Relaxed point defects in MgAl2Te4 (Pna21)

Each is one defect in a periodic cell, named by the atoms that it adds and removes. Nearby atoms may have rearranged, and its site needn't be the most stable one. Unless it was free, the lattice is the bulk crystal's, which may come from another functional.

Te in place of one Mg atom (Al16Mg7Te33, charge +3, atomic moments summing to 0.6 μB), relaxed in r2SCAN+rVV10:
56
Lattice="0 8.7065 -7.0525 0 8.7065 7.0525 14.7651 0 0" pbc="T T T"
Te 8.515 6.374 -4.463
Te 1.1 10.919 -4.547
Te 8.548 10.871 -4.549
Te 1.126 6.707 -4.395
Te 12.465 8.44 -4.42
Te 4.932 8.736 -4.129
Mg 2.447 4.422 -3.522
Mg 9.863 8.62 -3.525
Al 2.297 8.854 -3.499
Al 13.414 10.706 -3.538
Al 6.146 11.094 -3.529
Al 9.823 12.955 -3.539
Te 6.347 15.169 -1.114
Te 13.611 15.154 -1.062
Te 13.708 1.85 -0.977
Te 13.64 6.434 -1.037
Te 6.234 6.628 -1.008
Te 6.58 2.49 -0.861
Te 9.596 4.127 -0.948
Te 2.32 8.905 -0.873
Te 13.611 10.642 -0.916
Te 6.221 11.05 -0.893
Te 9.674 12.85 -0.902
Te 2.486 4.368 -0.719
Te 9.833 8.666 -0.733
Te 2.447 13.208 -0.73
Te 4.879 0.085 -0.024
Mg 12.347 4.173 0.007
Al 4.996 4.553 0.032
Al 8.684 6.436 -0.008
Al 1.304 6.638 0.003
Al 12.366 8.514 -0.014
Mg 12.312 12.915 0.025
Al 4.945 13.149 0.046
Al 8.841 15.15 -0.001
Al 1.213 15.393 0.043
Al 12.359 17.196 0.007
Mg 4.896 8.808 0.148
Te 1.113 10.934 2.431
Te 8.522 10.861 2.435
Te 8.525 6.347 2.621
Te 1.152 6.722 2.636
Te 12.471 8.413 2.617
Te 5.068 4.588 2.665
Te 5.077 13.328 2.667
Te 12.346 4.29 2.779
Te 12.333 13.005 2.826
Te 4.932 8.792 2.968
Al 13.434 10.685 3.416
Al 9.775 12.943 3.436
Mg 2.435 4.436 3.529
Mg 9.865 8.628 3.48
Al 2.342 8.889 3.49
Al 6.132 11.084 3.486
Te 1.99 9.14 6.203
Te 9.853 8.731 6.287

Te in place of one Al atom (Al15Mg8Te33, charge +3), relaxed in r2SCAN+rVV10:
56
Lattice="0 8.7065 -7.0525 0 8.7065 7.0525 14.7651 0 0" pbc="T T T"
Mg 5.121 8.74 -6.96
Te 12.463 8.459 -4.595
Te 8.445 10.912 -4.633
Te 8.514 6.371 -4.505
Te 1.162 10.92 -4.506
Te 1.104 6.698 -4.294
Te 5.015 8.723 -4.179
Mg 9.824 8.668 -3.695
Al 2.469 8.828 -3.582
Al 13.445 10.685 -3.625
Al 9.754 12.944 -3.592
Al 6.047 11.059 -3.521
Mg 2.395 13.104 -3.299
Te 13.455 6.493 -1.112
Te 6.322 15.238 -1.072
Te 13.933 15.256 -1.091
Te 13.697 2.065 -1.028
Te 9.667 4.143 -1.014
Te 6.21 6.564 -1.038
Te 13.66 10.611 -0.989
Te 9.696 12.834 -0.96
Te 6.208 2.413 -0.891
Te 9.77 8.67 -0.877
Te 2.376 9.011 -0.89
Te 6.22 11.028 -0.887
Te 2.525 4.2 -0.786
Te 2.553 13.085 -0.53
Mg 12.318 12.879 -0.191
Al 8.682 6.396 -0.085
Al 8.755 15.099 -0.061
Mg 12.217 4.16 0.022
Al 12.23 8.653 -0.022
Al 5.038 4.531 0.102
Te 1.286 6.612 0.112
Al 5.121 13.203 0.08
Mg 5.006 8.759 0.156
Al 1.539 15.403 0.169
Te 8.42 10.88 2.422
Te 8.498 6.34 2.533
Te 1.13 10.769 2.5
Te 12.332 8.563 2.589
Te 12.316 13.076 2.628
Te 4.973 4.624 2.722
Te 5.123 13.323 2.707
Te 12.317 4.276 2.785
Te 4.833 8.691 2.932
Te 0.665 6.675 3.38
Mg 9.708 8.654 3.446
Al 13.406 10.808 3.391
Al 9.766 12.949 3.393
Mg 2.477 13.058 3.375
Al 6.019 11.02 3.521
Al 2.323 8.825 3.806
Te 9.853 8.675 6.231
Te 2.441 9.013 6.419
Al 12.375 8.715 6.883

Mg in place of one Te atom (Al16Mg9Te31, charge +2), relaxed in r2SCAN+rVV10:
56
Lattice="0 8.7065 -7.0525 0 8.7065 7.0525 14.7651 0 0" pbc="T T T"
Te 1.114 10.806 -4.587
Te 8.407 10.992 -4.604
Te 8.478 6.358 -4.476
Te 1.181 6.617 -4.433
Te 12.4 8.468 -4.407
Te 4.941 8.951 -4.241
Al 5.893 11.397 -3.723
Mg 9.748 8.692 -3.6
Al 2.388 8.763 -3.536
Al 13.429 10.714 -3.539
Mg 2.542 12.937 -3.535
Al 9.841 12.882 -3.507
Mg 2.432 4.322 -3.447
Te 6.209 11.138 -1.051
Te 13.616 15.211 -1.054
Te 13.641 6.474 -1.035
Te 6.175 15.174 -0.991
Te 13.586 1.959 -0.925
Te 9.682 4.118 -0.946
Te 2.252 8.868 -0.903
Te 13.596 10.679 -0.916
Te 9.693 12.818 -0.884
Te 6.272 2.286 -0.829
Te 6.171 6.457 -0.826
Te 9.788 8.67 -0.773
Te 2.414 13.027 -0.756
Te 2.434 4.281 -0.604
Mg 4.884 8.861 -0.166
Al 8.728 6.377 -0.112
Al 8.734 15.082 -0.051
Mg 4.857 0.054 0.026
Mg 12.301 4.246 -0.022
Al 1.304 6.605 -0.008
Al 12.343 8.553 -0.035
Mg 12.326 12.974 -0.012
Al 1.275 15.309 -0.019
Al 12.342 17.263 0.01
Al 4.954 4.35 0.124
Al 4.896 13.072 0.076
Te 1.119 10.824 2.495
Te 8.503 10.875 2.463
Te 8.622 6.35 2.577
Te 1.324 6.557 2.636
Te 12.472 8.412 2.607
Te 4.909 8.762 2.705
Te 5.043 13.204 2.699
Te 12.345 4.3 2.783
Te 12.35 12.992 2.782
Mg 5.867 5.976 3.154
Mg 9.885 8.712 3.544
Al 13.421 10.689 3.497
Al 9.809 12.97 3.47
Al 2.362 8.773 3.556
Al 6.139 11.004 3.577
Te 2.276 8.868 6.171
Te 9.789 8.676 6.326

Mg in place of one Te atom (Al16Mg9Te31, charge +4), relaxed in r2SCAN+rVV10:
56
Lattice="0 8.7065 -7.0525 0 8.7065 7.0525 14.7651 0 0" pbc="T T T"
Al 12.432 8.639 -6.958
Te 8.469 10.786 -4.724
Te 1.135 10.865 -4.609
Te 8.612 6.409 -4.486
Te 1.173 6.702 -4.452
Te 12.455 8.484 -4.354
Te 5.036 8.745 -4.229
Al 9.739 12.772 -3.705
Al 2.497 8.821 -3.601
Al 6.095 11.067 -3.585
Mg 9.835 8.685 -3.492
Al 13.521 10.69 -3.465
Mg 2.744 12.647 -3.343
Te 13.559 6.495 -1.078
Te 6.329 6.569 -1.051
Te 6.313 15.249 -1.116
Te 6.285 2.375 -0.954
Te 6.34 11.106 -0.961
Te 9.887 12.972 -1.048
Te 9.71 4.129 -0.925
Al 1.344 6.607 -0.898
Te 2.375 8.931 -0.935
Te 13.742 10.685 -0.855
Te 13.706 15.199 -0.858
Te 13.77 1.964 -0.846
Te 2.474 4.316 -0.781
Te 9.843 8.728 -0.695
Te 2.522 13.042 -0.646
Mg 12.326 4.204 -0.102
Al 5.048 4.504 -0.067
Al 8.769 6.401 -0.056
Mg 5.033 8.815 -0.059
Mg 5.119 0.06 0.045
Al 12.381 8.603 -0.049
Al 5.099 13.201 0.014
Al 8.696 15.118 -0.046
Al 1.474 15.339 -0.032
Mg 12.416 12.885 0.128
Te 8.543 11.077 2.322
Te 1.183 10.768 2.458
Te 5.12 4.655 2.583
Te 8.69 6.365 2.608
Te 12.566 8.455 2.616
Te 5.151 13.36 2.638
Te 12.319 4.205 2.723
Te 5.087 8.774 2.781
Te 12.438 12.981 2.871
Mg 9.846 8.882 3.216
Mg 2.528 13.098 3.406
Al 6.173 11.116 3.481
Al 9.868 13.017 3.511
Al 13.527 10.71 3.608
Al 2.808 9.342 3.82
Mg 11.416 6.409 4.459
Te 10.003 8.552 6.073
Te 2.439 8.954 6.327

Mg in place of one Te atom (Al16Mg9Te31, charge -2), relaxed in r2SCAN+rVV10:
56
Lattice="0 8.7065 -7.0525 0 8.7065 7.0525 14.7651 0 0" pbc="T T T"
Te 8.593 6.328 -4.468
Te 8.473 10.802 -4.529
Te 1.245 10.992 -4.456
Te 1.181 6.692 -4.389
Te 12.499 8.531 -4.41
Te 4.957 8.942 -4.283
Al 5.775 11.564 -3.753
Al 13.547 10.787 -3.552
Al 9.778 12.787 -3.576
Mg 9.857 8.657 -3.543
Al 2.46 8.837 -3.533
Mg 2.476 4.403 -3.388
Te 6.279 6.513 -1.2
Te 13.646 6.51 -1.01
Te 6.171 15.175 -0.998
Te 13.612 15.224 -0.987
Te 13.599 1.979 -0.885
Te 6.153 2.397 -0.95
Te 9.694 4.108 -0.905
Te 2.314 8.858 -0.88
Te 13.602 10.69 -0.896
Te 6.18 11.027 -0.942
Te 9.687 12.819 -0.925
Te 9.825 8.63 -0.732
Te 2.33 13.038 -0.727
Te 2.557 4.387 -0.621
Al 8.613 6.369 -0.13
Mg 4.98 8.708 -0.122
Al 8.662 15.05 -0.05
Mg 4.94 0.133 -0.005
Mg 12.304 4.286 -0.008
Al 1.348 6.59 0.025
Al 12.346 8.56 0.001
Al 4.867 13.024 0.012
Mg 12.29 12.975 -0.007
Al 1.313 15.307 0.038
Al 12.313 17.285 0.012
Al 5.149 4.586 0.552
Te 8.466 10.873 2.442
Te 8.432 6.228 2.57
Te 1.015 6.64 2.649
Te 12.344 8.502 2.649
Te 1.144 10.852 2.562
Te 5.038 13.272 2.62
Te 4.907 8.681 2.711
Te 12.327 4.326 2.796
Te 12.34 12.981 2.795
Mg 5.504 5.663 3.087
Mg 2.907 4.618 3.497
Mg 9.691 8.621 3.5
Al 2.368 8.691 3.516
Al 13.459 10.707 3.53
Al 6.011 11.006 3.52
Al 9.791 12.883 3.509
Te 2.308 8.833 6.152
Te 9.771 8.637 6.305

Mg in place of one Te atom (Al16Mg9Te31, charge -4), loosely relaxed in r2SCAN+rVV10:
56
Lattice="0 8.7065 -7.0525 0 8.7065 7.0525 14.7651 0 0" pbc="T T T"
Te 1.175 10.855 -4.559
Te 8.457 10.978 -4.581
Te 8.523 6.45 -4.417
Te 1.105 6.654 -4.411
Te 12.403 8.566 -4.414
Te 4.95 8.674 -4.323
Al 5.962 11.008 -3.554
Al 2.432 8.736 -3.505
Mg 9.783 8.757 -3.541
Al 13.519 10.771 -3.544
Al 9.8 12.968 -3.509
Te 6.165 2.434 -0.994
Te 13.626 6.577 -1.015
Te 6.179 6.677 -0.953
Te 13.605 15.26 -0.991
Te 13.575 2.041 -0.924
Te 9.693 4.255 -0.898
Te 2.425 8.874 -0.898
Te 13.618 10.734 -0.9
Te 6.087 11.012 -0.941
Te 9.654 12.888 -0.868
Te 6.189 15.282 -0.946
Te 2.435 4.426 -0.767
Te 2.36 13.111 -0.767
Te 9.799 8.741 -0.73
Mg 4.814 0.249 -0.069
Al 8.608 6.465 -0.055
Mg 12.302 4.341 -0.013
Al 4.995 4.483 -0.027
Al 1.343 6.685 0.032
Al 12.337 8.622 0.021
Mg 12.294 13.023 0.03
Al 4.885 13.128 0.044
Al 8.651 15.152 0.009
Al 1.336 15.432 0.018
Al 12.324 17.339 -0.014
Mg 4.897 8.864 0.687
Te 1.221 10.811 2.523
Te 4.983 4.596 2.643
Te 8.629 6.462 2.632
Te 1.134 6.815 2.601
Te 8.383 10.998 2.553
Te 5.077 13.205 2.611
Te 12.429 8.587 2.65
Te 12.353 4.326 2.799
Te 12.367 13.074 2.805
Al 3.317 8.736 3.143
Al 5.449 10.311 3.136
Mg 5.786 7.498 3.224
Al 13.6 10.826 3.447
Mg 2.325 4.53 3.485
Mg 9.807 8.903 3.471
Al 9.784 12.946 3.463
Mg 2.486 13.057 3.456
Te 2.282 8.835 6.023
Te 9.785 8.705 6.3

Mg in place of one Te atom (Al16Mg9Te31, charge +1, atomic moments summing to 0.4 μB), relaxed in r2SCAN+rVV10:
56
Lattice="0 8.7065 -7.0525 0 8.7065 7.0525 14.7651 0 0" pbc="T T T"
Te 1.141 10.836 -4.562
Te 8.503 6.361 -4.491
Te 1.15 6.604 -4.452
Te 8.258 11.015 -4.544
Te 12.376 8.509 -4.4
Te 4.906 8.953 -4.228
Mg 9.705 8.744 -3.614
Mg 2.884 12.838 -3.577
Mg 2.411 4.309 -3.468
Al 2.366 8.743 -3.54
Al 13.449 10.747 -3.543
Al 9.774 12.894 -3.546
Al 5.768 11.379 -3.448
Te 6.249 6.564 -1.103
Te 13.619 15.22 -1.051
Te 13.656 6.491 -1.018
Te 6.155 15.161 -1.021
Te 13.584 1.967 -0.919
Te 9.678 4.158 -0.927
Te 2.265 8.849 -0.897
Te 13.615 10.701 -0.915
Te 9.691 12.843 -0.914
Te 6.219 2.37 -0.842
Te 9.823 8.706 -0.782
Te 6.253 11.058 -0.844
Te 2.425 13.009 -0.784
Te 2.48 4.319 -0.661
Al 8.695 6.434 -0.147
Mg 4.892 8.779 -0.104
Al 8.691 15.087 -0.071
Mg 4.895 0.1 0.022
Mg 12.301 4.266 -0.032
Al 1.326 6.581 0.009
Al 12.36 8.572 -0.036
Mg 12.317 12.987 -0.017
Al 1.302 15.291 -0.036
Al 12.334 17.268 0.013
Al 5.009 4.573 0.144
Al 4.894 13.061 0.097
Te 8.533 6.364 2.549
Te 1.124 10.77 2.497
Te 8.511 10.885 2.488
Te 12.461 8.41 2.61
Te 1.428 6.449 2.656
Te 4.934 8.704 2.743
Te 5.026 13.202 2.704
Te 12.297 4.302 2.772
Te 12.351 12.985 2.782
Mg 5.75 5.748 3.005
Mg 9.858 8.692 3.538
Al 13.429 10.679 3.501
Al 9.808 12.969 3.489
Al 2.386 8.712 3.557
Al 6.119 10.995 3.588
Te 2.291 8.856 6.173
Te 9.779 8.681 6.323

Mg in place of one Te atom (Al16Mg9Te31, charge +3, atomic moments summing to 0.4 μB), relaxed in r2SCAN+rVV10:
56
Lattice="0 8.7065 -7.0525 0 8.7065 7.0525 14.7651 0 0" pbc="T T T"
Al 12.433 8.643 -6.96
Te 8.487 10.784 -4.709
Te 1.133 10.894 -4.597
Te 8.602 6.404 -4.469
Te 12.469 8.478 -4.357
Te 1.27 6.684 -4.318
Te 5.064 8.745 -4.242
Al 9.746 12.781 -3.702
Al 2.543 8.886 -3.575
Al 6.096 11.064 -3.589
Mg 9.851 8.67 -3.482
Al 13.523 10.689 -3.456
Mg 2.69 12.763 -3.368
Al 1.347 6.606 -1.321
Te 6.318 6.544 -1.063
Te 13.525 6.499 -1.076
Te 6.296 15.247 -1.101
Te 6.314 2.358 -0.97
Te 6.332 11.093 -0.966
Te 9.889 12.973 -1.042
Te 13.76 1.966 -0.854
Te 9.71 4.122 -0.909
Te 2.364 8.932 -0.938
Te 2.429 4.328 -0.771
Te 13.723 10.668 -0.849
Te 13.711 15.188 -0.815
Te 9.831 8.712 -0.685
Te 2.509 13.036 -0.645
Mg 12.336 4.214 -0.1
Al 5.013 4.467 -0.113
Mg 5.02 8.793 -0.057
Mg 5.067 0.081 0.025
Al 8.747 6.388 -0.048
Al 12.375 8.579 -0.026
Al 5.086 13.184 0.012
Al 8.674 15.107 -0.03
Al 1.501 15.353 0.002
Mg 12.418 12.873 0.148
Te 8.546 11.07 2.346
Te 1.132 10.748 2.397
Te 5.106 4.628 2.549
Te 8.666 6.357 2.617
Te 12.543 8.457 2.639
Te 5.15 13.31 2.629
Te 12.326 4.208 2.734
Te 5.096 8.703 2.744
Te 12.427 12.984 2.882
Mg 9.831 8.869 3.232
Mg 2.547 12.938 3.45
Al 6.128 11.026 3.453
Al 9.863 13.006 3.525
Al 13.556 10.717 3.588
Al 3.046 9.824 3.945
Mg 11.435 6.401 4.497
Te 9.99 8.538 6.092
Te 2.418 8.947 6.329

Mg in place of one Te atom (Al16Mg9Te31, charge -1, atomic moments summing to 0.3 μB), relaxed in r2SCAN+rVV10:
56
Lattice="0 8.7065 -7.0525 0 8.7065 7.0525 14.7651 0 0" pbc="T T T"
Te 8.565 6.384 -4.474
Te 1.19 10.873 -4.504
Te 8.136 11.04 -4.505
Te 1.065 6.605 -4.432
Te 12.316 8.546 -4.385
Te 4.906 8.711 -4.247
Al 2.383 8.708 -3.553
Mg 9.639 8.834 -3.6
Mg 3.063 12.926 -3.558
Al 9.711 12.883 -3.554
Mg 2.443 4.355 -3.467
Al 13.494 10.746 -3.545
Al 5.463 11.314 -3.483
Te 6.293 6.571 -1.182
Te 13.669 6.506 -0.985
Te 6.188 15.192 -1.024
Te 13.612 15.236 -1.019
Te 13.606 1.985 -0.885
Te 6.169 2.404 -0.908
Te 9.691 4.18 -0.899
Te 2.3 8.829 -0.898
Te 13.631 10.715 -0.902
Te 6.215 11.035 -0.857
Te 9.684 12.872 -0.91
Te 9.844 8.717 -0.769
Te 2.406 13.025 -0.757
Te 2.564 4.355 -0.688
Al 8.658 6.461 -0.136
Mg 4.943 8.729 -0.079
Al 8.67 15.116 -0.052
Mg 4.937 0.118 0.021
Mg 12.306 4.287 -0.003
Al 1.371 6.557 0.017
Al 12.371 8.589 -0.02
Mg 12.301 12.991 -0.01
Al 1.312 15.29 -0.006
Al 12.322 17.29 0.024
Al 4.906 13.08 0.059
Al 5.106 4.614 0.374
Te 1.167 10.76 2.535
Te 8.508 10.937 2.473
Te 8.525 6.386 2.559
Te 12.444 8.458 2.63
Te 1.364 6.434 2.662
Te 4.966 8.716 2.744
Te 5.042 13.304 2.666
Te 12.266 4.286 2.797
Te 12.366 12.986 2.797
Mg 5.647 5.698 2.934
Al 2.426 8.655 3.548
Mg 9.814 8.724 3.517
Al 13.477 10.695 3.526
Al 6.061 11.048 3.544
Al 9.818 12.971 3.519
Te 2.314 8.838 6.169
Te 9.782 8.703 6.317

Mg in place of one Te atom (Al16Mg9Te31, charge -3, atomic moments summing to 0.3 μB), loosely relaxed in r2SCAN+rVV10:
56
Lattice="0 8.7065 -7.0525 0 8.7065 7.0525 14.7651 0 0" pbc="T T T"
Te 1.187 10.836 -4.54
Te 8.449 10.96 -4.549
Te 8.52 6.435 -4.439
Te 1.136 6.706 -4.429
Te 12.415 8.548 -4.422
Te 4.973 8.671 -4.262
Mg 9.795 8.728 -3.546
Al 2.455 8.754 -3.457
Al 13.509 10.757 -3.543
Al 5.988 10.988 -3.488
Al 9.803 12.967 -3.511
Te 6.145 2.393 -1.066
Te 13.623 6.575 -1.028
Te 6.193 15.322 -0.97
Te 13.616 15.269 -1.001
Te 13.596 2.039 -0.919
Te 9.682 4.241 -0.895
Te 6.17 6.666 -0.939
Te 13.619 10.733 -0.902
Te 6.082 11.025 -0.872
Te 9.665 12.895 -0.874
Te 2.421 4.42 -0.78
Te 2.43 8.867 -0.838
Te 2.365 13.125 -0.775
Te 9.793 8.733 -0.734
Al 4.976 4.454 -0.071
Al 8.618 6.459 -0.053
Mg 4.834 0.249 0.015
Mg 12.299 4.337 -0.015
Al 1.318 6.669 0.041
Al 12.335 8.622 0.013
Mg 12.309 13.026 0.031
Al 4.878 13.175 0.032
Al 8.671 15.164 -0.018
Al 1.349 15.453 -0.02
Al 12.333 17.342 -0.016
Mg 4.92 8.812 0.699
Te 1.174 10.85 2.503
Te 8.396 10.997 2.547
Te 4.989 4.527 2.619
Te 8.623 6.453 2.63
Te 1.116 6.801 2.612
Te 12.431 8.569 2.645
Te 5.073 13.25 2.605
Te 12.352 4.319 2.798
Te 12.363 13.075 2.811
Al 3.201 8.793 3.147
Mg 5.755 7.45 3.183
Al 5.455 10.407 3.157
Mg 2.468 13.084 3.439
Mg 2.33 4.519 3.472
Mg 9.814 8.891 3.467
Al 13.56 10.816 3.459
Al 9.783 12.949 3.468
Te 2.355 8.843 5.96
Te 9.795 8.722 6.298

Al in place of one Te atom (Al17Mg8Te31, charge +1), relaxed in r2SCAN+rVV10:
56
Lattice="0 8.7065 -7.0525 0 8.7065 7.0525 14.7651 0 0" pbc="T T T"
Te 8.523 6.339 -4.465
Te 1.104 10.886 -4.544
Te 8.284 10.967 -4.539
Te 1.15 6.67 -4.417
Te 12.384 8.521 -4.389
Te 4.878 9.024 -4.225
Mg 9.739 8.672 -3.562
Mg 2.392 4.346 -3.454
Al 2.357 8.81 -3.502
Al 13.412 10.773 -3.518
Al 9.755 12.907 -3.537
Mg 2.571 12.998 -3.444
Al 5.908 11.247 -3.199
Te 6.301 6.733 -1.261
Te 6.24 2.402 -0.974
Te 13.667 6.513 -1.003
Te 13.621 15.23 -1.019
Te 6.188 15.261 -0.98
Te 13.583 1.98 -0.894
Te 9.679 4.177 -0.897
Te 2.268 8.915 -0.868
Te 13.6 10.714 -0.891
Te 9.679 12.869 -0.912
Te 9.83 8.725 -0.74
Te 6.262 11.081 -0.652
Te 2.441 13.058 -0.683
Te 2.547 4.386 -0.645
Al 8.66 6.456 -0.158
Al 5.141 4.67 -0.118
Mg 4.93 0.174 0.022
Mg 12.305 4.288 -0.023
Al 1.346 6.632 0.007
Al 12.361 8.578 0.001
Mg 4.874 8.774 0.009
Mg 12.297 13 0.011
Al 8.661 15.106 -0.036
Al 1.301 15.356 0.001
Al 12.324 17.282 0.02
Al 4.943 13.208 0.122
Al 5.98 4.63 2.333
Te 8.3 6.253 2.539
Te 1.094 10.805 2.527
Te 8.53 10.893 2.473
Te 12.376 8.411 2.648
Te 1.335 6.581 2.657
Te 5.012 13.271 2.726
Te 12.273 4.334 2.781
Te 4.945 8.706 2.794
Te 12.349 12.987 2.812
Al 13.404 10.673 3.531
Al 6.078 11.006 3.475
Al 9.813 12.951 3.521
Mg 9.741 8.658 3.556
Al 2.425 8.785 3.581
Te 2.302 8.908 6.204
Te 9.774 8.687 6.337

Al in place of one Te atom (Al17Mg8Te31, charge +3), relaxed in r2SCAN+rVV10:
56
Lattice="0 8.7065 -7.0525 0 8.7065 7.0525 14.7651 0 0" pbc="T T T"
Te 0.998 10.819 -4.626
Te 8.452 6.265 -4.458
Te 8.399 11.02 -4.526
Te 1.296 6.712 -4.393
Te 12.337 8.415 -4.385
Te 4.891 9.399 -4.225
Mg 9.68 8.646 -3.561
Al 2.406 8.912 -3.491
Al 13.337 10.67 -3.539
Al 9.878 12.911 -3.515
Al 6.085 11.651 -3.359
Mg 2.01 12.981 -3.324
Al 4.992 4.58 -1.525
Te 6.359 6.749 -1.242
Te 13.651 6.486 -1.08
Te 6.341 2.391 -0.988
Te 13.623 15.212 -1.013
Te 13.594 1.952 -0.917
Te 9.709 4.102 -0.887
Te 2.276 8.94 -0.866
Te 13.594 10.663 -0.922
Te 9.72 12.825 -0.897
Te 6.276 11.145 -0.755
Te 6.217 15.316 -0.796
Te 2.531 4.343 -0.695
Te 9.826 8.656 -0.743
Te 2.412 13.073 -0.609
Al 8.715 6.373 -0.152
Al 1.32 6.634 -0.094
Mg 4.888 8.787 -0.102
Mg 12.347 4.265 -0.023
Al 12.365 8.534 -0.011
Mg 12.349 12.954 0.02
Al 8.846 15.077 0.012
Al 1.263 15.379 0.041
Al 12.345 17.277 0.043
Mg 4.808 0.351 0.077
Al 4.923 13.167 0.111
Te 1.067 10.672 2.44
Te 8.627 10.82 2.406
Te 8.54 6.358 2.603
Te 1.178 6.577 2.559
Te 12.434 8.327 2.627
Te 4.97 8.341 2.75
Te 12.369 4.309 2.783
Te 4.855 12.743 2.77
Te 12.384 12.933 2.808
Al 6.283 10.617 3.508
Al 13.393 10.59 3.513
Al 9.842 12.925 3.525
Al 6.07 5.745 3.625
Al 2.366 8.661 3.551
Mg 9.894 8.681 3.607
Mg 2.114 12.929 3.591
Te 2.27 8.893 6.147
Te 9.786 8.705 6.382

Al in place of one Te atom (Al17Mg8Te31, charge -1), relaxed in r2SCAN+rVV10:
56
Lattice="0 8.7065 -7.0525 0 8.7065 7.0525 14.7651 0 0" pbc="T T T"
Te 1.122 10.862 -4.596
Te 8.443 10.876 -4.524
Te 8.593 6.334 -4.431
Te 1.176 6.729 -4.43
Te 12.404 8.493 -4.43
Te 4.982 8.736 -4.221
Al 13.485 10.712 -3.579
Mg 9.806 8.663 -3.483
Al 2.428 8.842 -3.529
Al 5.984 11.059 -3.495
Al 9.797 12.912 -3.534
Mg 2.539 4.533 -3.443
Te 13.599 6.499 -1.201
Te 6.261 15.238 -0.994
Te 13.707 15.253 -1.022
Te 13.607 1.994 -0.934
Te 6.2 2.403 -0.859
Te 9.699 4.149 -0.881
Te 6.213 6.545 -0.941
Te 2.292 8.967 -0.932
Te 13.6 10.694 -0.947
Te 6.229 11.046 -0.865
Te 9.722 12.841 -0.889
Te 2.374 4.525 -0.688
Te 9.823 8.666 -0.665
Te 2.454 13.12 -0.656
Al 12.405 8.521 -0.081
Mg 12.353 13.008 -0.054
Mg 4.956 0.085 0.035
Mg 12.334 4.312 -0.042
Al 8.666 6.383 0.005
Al 4.982 13.165 0.047
Al 8.71 15.091 -0.02
Al 1.406 15.44 0.005
Al 12.367 17.288 -0.007
Al 4.87 4.488 0.079
Al 1.15 6.807 0.142
Mg 4.85 8.793 0.069
Te 1.226 11.061 2.539
Te 8.556 6.348 2.646
Te 12.84 8.333 2.57
Te 8.553 10.783 2.585
Te 4.849 4.556 2.72
Al 0.918 6.8 2.689
Te 12.312 12.908 2.742
Te 5.162 13.246 2.679
Te 12.326 4.278 2.767
Te 4.852 8.722 2.858
Mg 10.085 8.524 3.473
Al 13.595 10.735 3.479
Al 9.802 12.892 3.533
Mg 2.061 4.515 3.609
Al 2.227 8.807 3.575
Al 6.057 10.942 3.559
Te 9.85 8.644 6.267
Te 2.354 9.015 6.257

Al in place of one Te atom (Al17Mg8Te31, charge -3), loosely relaxed in r2SCAN+rVV10:
56
Lattice="0 8.7065 -7.0525 0 8.7065 7.0525 14.7651 0 0" pbc="T T T"
Te 8.477 10.939 -4.565
Te 1.168 10.874 -4.54
Te 8.56 6.389 -4.416
Te 1.145 6.691 -4.431
Te 12.42 8.546 -4.408
Te 4.96 8.702 -4.362
Al 5.981 11.012 -3.576
Mg 9.795 8.716 -3.533
Al 2.461 8.774 -3.518
Al 13.504 10.763 -3.531
Al 9.799 12.979 -3.535
Te 6.164 2.434 -1.003
Te 13.634 6.563 -1.007
Te 6.19 6.656 -1.014
Te 6.109 11.012 -0.954
Te 6.217 15.235 -0.981
Te 13.612 15.248 -0.99
Te 13.57 2.024 -0.906
Te 9.692 4.222 -0.881
Te 2.408 8.883 -0.902
Te 13.616 10.72 -0.888
Te 9.668 12.86 -0.891
Te 2.388 13.116 -0.765
Te 2.434 4.429 -0.749
Te 9.799 8.71 -0.728
Mg 4.86 0.182 -0.14
Mg 12.3 4.332 -0.001
Al 4.994 4.508 -0.023
Al 8.602 6.444 -0.038
Al 1.339 6.69 0.032
Al 12.331 8.607 0.018
Mg 12.288 13.007 0.027
Al 4.924 13.136 0.028
Al 8.651 15.105 0.007
Al 1.34 15.423 -0.014
Al 12.318 17.316 -0.003
Mg 4.907 8.856 0.564
Te 1.208 10.837 2.526
Te 8.445 10.96 2.53
Te 5.043 4.607 2.639
Te 8.563 6.417 2.625
Te 1.162 6.817 2.619
Te 5.076 13.143 2.625
Te 12.424 8.546 2.651
Te 12.359 4.325 2.805
Te 12.368 13.04 2.816
Al 5.459 7.984 3.065
Al 3.078 8.795 3.299
Al 5.63 10.491 3.274
Mg 2.397 4.518 3.48
Mg 9.787 8.797 3.483
Al 13.563 10.77 3.483
Al 9.797 12.921 3.507
Mg 2.471 13.097 3.485
Te 2.262 8.896 6.071
Te 9.785 8.669 6.312

Al in place of one Te atom (Al17Mg8Te31, charge +2, atomic moments summing to 0.3 μB), relaxed in r2SCAN+rVV10:
56
Lattice="0 8.7065 -7.0525 0 8.7065 7.0525 14.7651 0 0" pbc="T T T"
Te 8.469 6.262 -4.463
Te 8.504 10.834 -4.512
Te 1.164 11.018 -4.522
Te 1.285 6.763 -4.44
Te 12.466 8.511 -4.403
Te 4.944 9.214 -4.25
Mg 2.134 4.303 -3.474
Mg 9.822 8.547 -3.517
Al 2.43 8.949 -3.529
Al 13.456 10.789 -3.543
Al 9.836 12.845 -3.53
Al 6.208 11.387 -3.295
Al 4.962 4.624 -1.445
Te 6.338 6.78 -1.199
Te 13.648 6.5 -1.061
Te 6.293 2.426 -0.963
Te 13.628 15.211 -1.017
Te 13.575 1.971 -0.914
Te 9.694 4.081 -0.883
Te 2.265 8.961 -0.894
Te 13.581 10.678 -0.912
Te 9.705 12.769 -0.902
Te 6.189 15.214 -0.889
Te 2.423 13.094 -0.761
Te 2.488 4.392 -0.691
Te 9.812 8.604 -0.704
Te 6.26 11.057 -0.659
Al 8.672 6.324 -0.083
Mg 4.828 0.272 0.025
Mg 12.327 4.28 -0.01
Al 1.305 6.696 -0.041
Al 12.353 8.544 -0.003
Mg 4.829 8.774 0.013
Mg 12.329 12.966 0.013
Al 8.792 15.021 -0.018
Al 1.299 15.381 -0.013
Al 12.347 17.271 0.022
Al 4.88 13.123 0.104
Te 1.03 10.765 2.441
Te 8.576 10.797 2.456
Te 8.335 6.205 2.623
Te 1.161 6.615 2.603
Te 12.388 8.383 2.638
Te 12.339 4.369 2.789
Te 4.919 8.508 2.806
Te 4.871 12.928 2.788
Te 12.337 12.976 2.808
Mg 2.755 4.519 3.479
Al 2.348 8.751 3.53
Al 13.363 10.648 3.516
Al 6.186 10.741 3.503
Al 9.805 12.896 3.528
Al 5.731 5.385 3.595
Mg 9.778 8.549 3.551
Te 2.255 8.939 6.148
Te 9.784 8.63 6.339
